Relaxed structures from a DFT study of butanal adsorbed on amorphous HfO2 with 6.7 OH per nm²

They can include metastable forms and reference structures, such as a clean host or a free molecule. Learned potentials proposed many of the starting structures, and made any amorphous part.

A slab (C4H22Hf28O64), relaxed in r2SCAN+rVV10 with the first 49 atoms held:
118
Lattice="11.0452 0 0 -0.3012 10.8186 0 0 0 34" pbc="T T F"
H 3.936 6.808 5
O 4.146 7.473 5.655
H 0.503 1.544 6.021
H 2.618 3.776 6.006
O 1.034 0.885 6.479
O 1.971 3.436 6.627
H 6.892 8.544 6.691
O 1.544 9.102 6.869
O 9.528 8.735 7.066
Hf 3.057 7.979 7.209
H 4.377 10.627 7.22
O 2.018 6.307 7.3
O 4.565 9.685 7.311
O 6.901 8.257 7.61
Hf -0.088 9.996 7.559
O 10.165 4.413 7.75
Hf 2.333 1.742 7.914
O 4.261 1.958 7.916
Hf 1.026 4.792 7.981
H 6.879 6.044 7.958
O 9.872 0.572 8.287
O 6.962 5.309 8.578
O 7.571 2.533 8.751
Hf 8.725 8.243 8.782
O 1.72 0.124 8.932
Hf 5.617 9.168 9.042
O 1.548 3.061 9.13
Hf 8.717 4.309 9.109
O 3.958 7.954 9.117
Hf 5.618 2.347 9.356
O 9.403 6.454 9.389
O 10.53 9.066 9.431
O 5.564 0.263 9.567
Hf 8.797 1.012 9.78
O 7.66 9.826 9.836
O 0.983 5.385 9.872
O 5.046 4.194 9.951
O 6.887 7.56 9.973
O 9.74 2.813 10.215
Hf 6.206 5.764 10.69
O 1.466 8.172 10.661
Hf 0.733 10.249 10.7
Hf -0.152 6.857 10.828
Hf 0.517 3.438 10.92
O 7.726 4.499 10.956
O 4.279 2.079 11.061
O 6.846 1.814 11.203
Hf 3.387 7.977 11.179
O 5.192 9.052 11.168
O 9.956 0.165 11.267
O 0.983 1.473 11.348
O 4.168 6.113 11.325
Hf 5.162 0.307 11.647
O 10.298 5.031 11.597
O 2.802 10.172 11.555
Hf 7.389 8.7 11.737
Hf 4.02 4.007 11.751
O 9.414 8.091 11.79
O 2.09 3.842 12.162
O 6.749 6.891 12.455
O 6.689 10.455 12.494
Hf 7.462 3.116 12.637
O 5.758 4.247 12.607
O 0.452 9.908 12.728
O 0.4 6.848 12.906
Hf 10.792 1.062 12.999
O -0.063 3.148 13.236
O 3.024 8.101 13.24
O 8.862 1.73 13.264
O 4.419 0.206 13.538
Hf 10.226 5.139 13.583
Hf 2.262 10.071 13.736
O 8.28 4.702 13.805
H 5.778 4.972 13.832
Hf 10.165 8.6 13.751
O 7.947 8.769 13.833
O 3.193 5.176 13.984
Hf 7.903 0.141 14.147
O 1.578 1.218 14.112
O 6.551 1.845 14.1
Hf 1.875 3.333 14.163
O 3.892 2.843 14.356
Hf 7.446 6.738 14.374
Hf 1.926 6.79 14.36
O 9.628 10.522 14.398
O 9.486 6.839 14.617
O 5.849 5.448 14.745
O 0.757 5.025 14.834
O 0.973 8.592 14.838
Hf 4.914 1.307 15.167
Hf 4.26 4.718 15.745
O 3.119 10.456 15.679
O 6.245 10.685 15.726
O 6.7 7.668 15.986
H 6.173 9.753 16.01
O 2.973 6.458 16.134
O 2.413 3.573 16.31
O 5.409 3.042 16.428
H 6.088 7.171 16.55
H 1.788 0.377 16.698
H 1.76 4.134 16.744
C 2.845 0.118 16.852
H 3.023 2.144 16.97
H 3.178 6.904 16.959
O 3.591 1.337 17.092
H 1.647 8.416 17.101
H 5.556 2.934 17.37
O 4.917 5.604 17.458
H 5.664 5.251 17.944
H 3.76 9.624 17.988
C 2.735 10.014 18.037
C 1.723 8.878 18.086
H 0.729 9.295 18.283
H 2.664 10.616 18.949
H 3.051 7.397 18.981
H 1.333 7.035 19.169
C 2.065 7.844 19.15
H 2.09 8.295 20.145

A slab (C4H22Hf28O64), relaxed in r2SCAN+rVV10 with the first 49 atoms held:
118
Lattice="11.0452 0 0 -0.3012 10.8186 0 0 0 34" pbc="T T F"
H 3.936 6.808 5
O 4.146 7.473 5.655
H 0.503 1.544 6.021
H 2.618 3.776 6.006
O 1.034 0.885 6.479
O 1.971 3.436 6.627
H 6.892 8.544 6.691
O 1.544 9.102 6.869
O 9.528 8.735 7.066
Hf 3.057 7.979 7.209
H 4.377 10.627 7.22
O 2.018 6.307 7.3
O 4.565 9.685 7.311
O 6.901 8.257 7.61
Hf -0.088 9.996 7.559
O 10.165 4.413 7.75
Hf 2.333 1.742 7.914
O 4.261 1.958 7.916
Hf 1.026 4.792 7.981
H 6.879 6.044 7.958
O 9.872 0.572 8.287
O 6.962 5.309 8.578
O 7.571 2.533 8.751
Hf 8.725 8.243 8.782
O 1.72 0.124 8.932
Hf 5.617 9.168 9.042
O 1.548 3.061 9.13
Hf 8.717 4.309 9.109
O 3.958 7.954 9.117
Hf 5.618 2.347 9.356
O 9.403 6.454 9.389
O 10.53 9.066 9.431
O 5.564 0.263 9.567
Hf 8.797 1.012 9.78
O 7.66 9.826 9.836
O 0.983 5.385 9.872
O 5.046 4.194 9.951
O 6.887 7.56 9.973
O 9.74 2.813 10.215
Hf 6.206 5.764 10.69
O 1.466 8.172 10.661
Hf 0.733 10.249 10.7
Hf -0.152 6.857 10.828
Hf 0.517 3.438 10.92
O 7.726 4.499 10.956
O 4.279 2.079 11.061
O 6.846 1.814 11.203
Hf 3.387 7.977 11.179
O 5.192 9.052 11.168
O 9.972 0.156 11.243
O 0.985 1.482 11.344
O 4.172 6.111 11.33
O 2.789 10.164 11.545
Hf 5.184 0.305 11.644
O 10.296 5.035 11.591
Hf 4.023 4.001 11.761
O 9.403 8.087 11.8
Hf 7.377 8.713 11.761
O 2.083 3.868 12.167
O 6.733 6.891 12.474
O 6.689 10.459 12.534
Hf 7.475 3.113 12.615
O 5.766 4.241 12.61
O 0.445 9.897 12.724
O 0.392 6.862 12.919
Hf 10.778 1.056 12.971
O 8.852 1.706 13.222
O -0.086 3.152 13.247
O 3.017 8.106 13.247
O 4.386 0.186 13.506
Hf 10.224 5.15 13.573
Hf 2.24 10.08 13.745
O 8.287 4.682 13.821
Hf 10.155 8.586 13.754
H 5.799 4.859 13.918
O 7.949 8.76 13.861
O 3.196 5.192 14.018
O 1.545 1.225 14.086
O 6.535 1.86 14.075
Hf 7.931 0.145 14.226
Hf 1.858 3.32 14.164
O 3.878 2.85 14.327
Hf 7.418 6.695 14.38
Hf 1.931 6.8 14.377
O 9.652 10.512 14.39
O 9.46 6.825 14.631
O 0.735 5.043 14.837
O 5.885 5.297 14.844
O 0.984 8.607 14.865
Hf 4.925 1.298 15.087
O 6.115 10.593 15.64
O 3.096 10.653 15.694
Hf 4.193 4.649 15.792
H 6.008 9.653 15.879
H 10.495 1.543 16.009
O 6.622 7.625 15.964
O 8.485 1.554 16.064
O 2.971 6.45 16.164
C 9.566 2.046 16.341
O 2.346 3.579 16.265
H 10.362 3.956 16.463
H 7.808 4.103 16.504
H 2.506 10.663 16.451
O 5.099 2.799 16.601
H 1.71 4.194 16.649
H 6.056 7.1 16.551
H 3.183 6.9 16.986
C 9.708 3.319 17.084
H 5.879 2.87 17.158
H 9.236 6.035 17.271
C 8.411 4.038 17.417
O 4.902 5.506 17.496
H 10.323 3.119 17.974
C 8.67 5.429 17.982
H 7.842 3.434 18.134
H 5.471 5.053 18.119
H 7.739 5.958 18.187
H 9.244 5.378 18.911

A slab (C4H22Hf28O64), relaxed in r2SCAN+rVV10 with the first 49 atoms held:
118
Lattice="11.0452 0 0 -0.3012 10.8186 0 0 0 34" pbc="T T F"
H 3.936 6.808 5
O 4.146 7.473 5.655
H 0.503 1.544 6.021
H 2.618 3.776 6.006
O 1.034 0.885 6.479
O 1.971 3.436 6.627
H 6.892 8.544 6.691
O 1.544 9.102 6.869
O 9.528 8.735 7.066
Hf 3.057 7.979 7.209
H 4.377 10.627 7.22
O 2.018 6.307 7.3
O 4.565 9.685 7.311
O 6.901 8.257 7.61
Hf -0.088 9.996 7.559
O 10.165 4.413 7.75
Hf 2.333 1.742 7.914
O 4.261 1.958 7.916
Hf 1.026 4.792 7.981
H 6.879 6.044 7.958
O 9.872 0.572 8.287
O 6.962 5.309 8.578
O 7.571 2.533 8.751
Hf 8.725 8.243 8.782
O 1.72 0.124 8.932
Hf 5.617 9.168 9.042
O 1.548 3.061 9.13
Hf 8.717 4.309 9.109
O 3.958 7.954 9.117
Hf 5.618 2.347 9.356
O 9.403 6.454 9.389
O 10.53 9.066 9.431
O 5.564 0.263 9.567
Hf 8.797 1.012 9.78
O 7.66 9.826 9.836
O 0.983 5.385 9.872
O 5.046 4.194 9.951
O 6.887 7.56 9.973
O 9.74 2.813 10.215
Hf 6.206 5.764 10.69
O 1.466 8.172 10.661
Hf 0.733 10.249 10.7
Hf -0.152 6.857 10.828
Hf 0.517 3.438 10.92
O 7.726 4.499 10.956
O 4.279 2.079 11.061
O 6.846 1.814 11.203
Hf 3.387 7.977 11.179
O 5.192 9.052 11.168
O 9.976 0.156 11.24
O 0.988 1.484 11.344
O 4.172 6.112 11.33
O 2.791 10.164 11.546
Hf 5.185 0.304 11.644
O 10.294 5.035 11.589
Hf 4.024 4 11.761
O 9.402 8.088 11.799
Hf 7.376 8.712 11.762
O 2.082 3.876 12.166
O 6.734 6.891 12.476
O 6.689 10.46 12.535
Hf 7.474 3.115 12.614
O 5.768 4.246 12.605
O 0.445 9.898 12.725
O 0.39 6.865 12.919
Hf 10.779 1.056 12.969
O 8.852 1.705 13.214
O -0.087 3.152 13.243
O 3.014 8.106 13.249
O 4.389 0.184 13.509
Hf 10.22 5.152 13.57
Hf 2.241 10.08 13.745
O 8.285 4.679 13.823
Hf 10.152 8.588 13.753
H 5.796 4.856 13.921
O 7.949 8.762 13.862
O 3.192 5.201 14.024
O 1.547 1.227 14.085
O 6.536 1.867 14.075
Hf 7.933 0.149 14.225
Hf 1.857 3.32 14.16
O 3.884 2.86 14.313
Hf 7.415 6.691 14.382
Hf 1.923 6.804 14.379
O 9.652 10.515 14.388
O 9.457 6.825 14.628
O 0.729 5.045 14.831
O 5.88 5.292 14.845
O 0.982 8.611 14.866
Hf 4.924 1.306 15.083
O 6.12 10.607 15.649
O 3.096 10.656 15.694
Hf 4.18 4.659 15.795
H 6.008 9.667 15.885
O 8.502 1.567 16.041
H 10.511 1.631 15.966
O 6.62 7.621 15.965
O 2.937 6.438 16.185
C 9.566 2.092 16.317
O 2.323 3.591 16.259
H 10.247 4.042 16.44
H 2.499 10.681 16.446
H 6.026 7.106 16.533
O 5.028 2.793 16.609
H 7.673 3.98 16.645
H 1.68 4.223 16.602
H 3.169 6.912 16.987
C 9.67 3.358 17.084
H 5.533 2.81 17.424
C 8.342 3.965 17.512
O 4.925 5.535 17.474
H 8.512 5.006 17.802
H 10.347 3.176 17.932
H 5.689 5.2 17.946
H 7.486 2.166 18.384
C 7.703 3.199 18.667
H 6.772 3.666 19.002
H 8.364 3.172 19.536

A slab (C4H22Hf28O64), relaxed in r2SCAN+rVV10 with the first 49 atoms held:
118
Lattice="11.0452 0 0 -0.3012 10.8186 0 0 0 34" pbc="T T F"
H 3.936 6.808 5
O 4.146 7.473 5.655
H 0.503 1.544 6.021
H 2.618 3.776 6.006
O 1.034 0.885 6.479
O 1.971 3.436 6.627
H 6.892 8.544 6.691
O 1.544 9.102 6.869
O 9.528 8.735 7.066
Hf 3.057 7.979 7.209
H 4.377 10.627 7.22
O 2.018 6.307 7.3
O 4.565 9.685 7.311
O 6.901 8.257 7.61
Hf -0.088 9.996 7.559
O 10.165 4.413 7.75
Hf 2.333 1.742 7.914
O 4.261 1.958 7.916
Hf 1.026 4.792 7.981
H 6.879 6.044 7.958
O 9.872 0.572 8.287
O 6.962 5.309 8.578
O 7.571 2.533 8.751
Hf 8.725 8.243 8.782
O 1.72 0.124 8.932
Hf 5.617 9.168 9.042
O 1.548 3.061 9.13
Hf 8.717 4.309 9.109
O 3.958 7.954 9.117
Hf 5.618 2.347 9.356
O 9.403 6.454 9.389
O 10.53 9.066 9.431
O 5.564 0.263 9.567
Hf 8.797 1.012 9.78
O 7.66 9.826 9.836
O 0.983 5.385 9.872
O 5.046 4.194 9.951
O 6.887 7.56 9.973
O 9.74 2.813 10.215
Hf 6.206 5.764 10.69
O 1.466 8.172 10.661
Hf 0.733 10.249 10.7
Hf -0.152 6.857 10.828
Hf 0.517 3.438 10.92
O 7.726 4.499 10.956
O 4.279 2.079 11.061
O 6.846 1.814 11.203
Hf 3.387 7.977 11.179
O 5.192 9.052 11.168
O 9.979 0.159 11.238
O 0.991 1.484 11.343
O 4.175 6.113 11.331
O 2.792 10.166 11.545
Hf 5.184 0.301 11.64
O 10.292 5.037 11.591
Hf 4.031 3.994 11.779
O 9.401 8.091 11.801
Hf 7.375 8.717 11.768
O 2.084 3.894 12.162
O 6.736 6.892 12.477
O 6.687 10.466 12.547
Hf 7.487 3.126 12.587
O 5.786 4.267 12.6
O 0.447 9.895 12.723
O 0.391 6.863 12.921
Hf 10.779 1.057 12.974
O 8.85 1.714 13.197
O -0.08 3.152 13.226
O 3.012 8.108 13.248
O 4.4 0.156 13.511
Hf 10.232 5.147 13.574
Hf 2.236 10.074 13.745
O 8.297 4.672 13.827
Hf 10.147 8.59 13.751
H 5.827 4.84 13.922
O 7.944 8.757 13.867
O 3.207 5.227 14.016
O 1.56 1.23 14.07
O 6.536 1.895 14.08
Hf 1.856 3.312 14.145
Hf 7.939 0.176 14.233
O 3.903 2.877 14.225
Hf 7.423 6.697 14.38
Hf 1.919 6.806 14.379
O 9.646 10.51 14.363
O 9.461 6.822 14.632
O 0.743 5.033 14.832
O 5.913 5.262 14.858
O 0.984 8.615 14.865
Hf 4.901 1.32 15.049
O 3.079 10.688 15.699
O 6.119 10.652 15.657
H 7.432 3.159 15.781
Hf 4.181 4.68 15.771
H 5.998 9.717 15.902
O 8.67 1.586 16
O 6.621 7.611 15.968
O 2.377 3.555 16.232
O 2.943 6.441 16.182
C 8.327 2.733 16.253
H 2.447 10.757 16.419
H 6.032 7.101 16.544
O 5.04 2.791 16.598
H 1.711 4.134 16.622
H 9.263 4.553 16.62
H -0.061 2.678 16.911
H 3.149 6.896 17.002
C 9.082 3.619 17.174
O 4.888 5.503 17.496
H 4.966 2.721 17.552
C 10.372 3.053 17.736
H 0.298 4.984 17.926
H 5.645 5.128 17.95
H 8.383 3.924 17.967
H 10.149 2.18 18.356
C 0.092 4.098 18.536
H 1.042 3.705 18.9
H 10.561 4.435 19.401

A slab (C4H22Hf28O64), relaxed in r2SCAN+rVV10 with the first 49 atoms held:
118
Lattice="11.0452 0 0 -0.3012 10.8186 0 0 0 34" pbc="T T F"
H 3.936 6.808 5
O 4.146 7.473 5.655
H 0.503 1.544 6.021
H 2.618 3.776 6.006
O 1.034 0.885 6.479
O 1.971 3.436 6.627
H 6.892 8.544 6.691
O 1.544 9.102 6.869
O 9.528 8.735 7.066
Hf 3.057 7.979 7.209
H 4.377 10.627 7.22
O 2.018 6.307 7.3
O 4.565 9.685 7.311
O 6.901 8.257 7.61
Hf -0.088 9.996 7.559
O 10.165 4.413 7.75
Hf 2.333 1.742 7.914
O 4.261 1.958 7.916
Hf 1.026 4.792 7.981
H 6.879 6.044 7.958
O 9.872 0.572 8.287
O 6.962 5.309 8.578
O 7.571 2.533 8.751
Hf 8.725 8.243 8.782
O 1.72 0.124 8.932
Hf 5.617 9.168 9.042
O 1.548 3.061 9.13
Hf 8.717 4.309 9.109
O 3.958 7.954 9.117
Hf 5.618 2.347 9.356
O 9.403 6.454 9.389
O 10.53 9.066 9.431
O 5.564 0.263 9.567
Hf 8.797 1.012 9.78
O 7.66 9.826 9.836
O 0.983 5.385 9.872
O 5.046 4.194 9.951
O 6.887 7.56 9.973
O 9.74 2.813 10.215
Hf 6.206 5.764 10.69
O 1.466 8.172 10.661
Hf 0.733 10.249 10.7
Hf -0.152 6.857 10.828
Hf 0.517 3.438 10.92
O 7.726 4.499 10.956
O 4.279 2.079 11.061
O 6.846 1.814 11.203
Hf 3.387 7.977 11.179
O 5.192 9.052 11.168
O 9.956 0.167 11.263
O 0.981 1.48 11.339
O 4.173 6.113 11.331
O 2.795 10.18 11.547
Hf 5.149 0.298 11.636
O 10.295 5.038 11.591
Hf 7.382 8.696 11.745
Hf 4.028 3.998 11.777
O 9.407 8.091 11.794
O 2.084 3.891 12.158
O 6.733 6.886 12.465
O 6.692 10.461 12.486
Hf 7.485 3.127 12.603
O 5.784 4.248 12.6
O 0.45 9.906 12.728
O 0.394 6.872 12.918
Hf 10.787 1.063 12.987
O -0.072 3.157 13.228
O 3.016 8.115 13.244
O 8.862 1.73 13.277
O 4.438 0.138 13.532
Hf 10.234 5.159 13.575
O 8.294 4.692 13.812
Hf 10.159 8.596 13.754
O 7.937 8.761 13.839
Hf 2.25 10.087 13.763
H 5.806 4.864 13.91
O 3.207 5.215 14.019
Hf 7.905 0.128 14.143
O 1.562 1.227 14.072
O 6.567 1.873 14.095
O 3.893 2.849 14.224
Hf 1.866 3.328 14.154
Hf 7.425 6.695 14.377
Hf 1.934 6.804 14.38
O 9.624 10.518 14.39
O 9.467 6.837 14.624
O 0.749 5.048 14.825
O 5.893 5.305 14.829
O 0.991 8.627 14.861
Hf 4.918 1.352 15.078
H 9.426 3.089 15.707
O 3.104 10.708 15.707
O 6.238 10.719 15.712
Hf 4.204 4.698 15.808
O 6.682 7.598 15.99
H 6.135 9.803 16.029
O 2.38 3.575 16.231
O 2.941 6.463 16.184
H -0.023 0.949 16.301
H 2.502 10.782 16.453
O 5.056 2.834 16.576
H 1.72 4.154 16.631
H 6.092 7.091 16.573
H 8.381 5.138 16.745
C 9.444 3.202 16.804
H 10.365 3.77 17.002
H 3.163 6.939 16.988
H 8.627 1.237 17.12
C 8.309 4.105 17.147
H 5.758 2.932 17.233
C 10.781 1.131 17.351
O 4.965 5.579 17.446
C 9.448 1.853 17.506
H 0.547 1.72 17.785
O 7.36 3.791 17.834
H 10.759 0.161 17.851
H 5.705 5.151 17.894
H 9.22 2.005 18.564
